Relaxed crystal structures

Co2MnO4 (Fd-3m), relaxed in r2SCAN+U:
{"group": "Fd-3m", "origin": 2, "cell": {"a": 8.187}, "sites": [["Mn", "8a", 0.125, 0.125, 0.125], ["Co", "16d", 0.5, 0.5, 0.5], ["O", "32e", 0.2659, 0.2659, 0.2659]]}

MnRu2O4 (I41md), relaxed in r2SCAN+U:
{"group": "I4_1md", "cell": {"a": 5.798, "c": 9.336}, "sites": [["Mn", "4a", 0, 0, 0], ["Ru", "8b", 0, 0.2221, 0.6101], ["O", "8b", 0, 0.2241, 0.3856], ["O", "8b", 0, 0.2353, 0.8332]]}
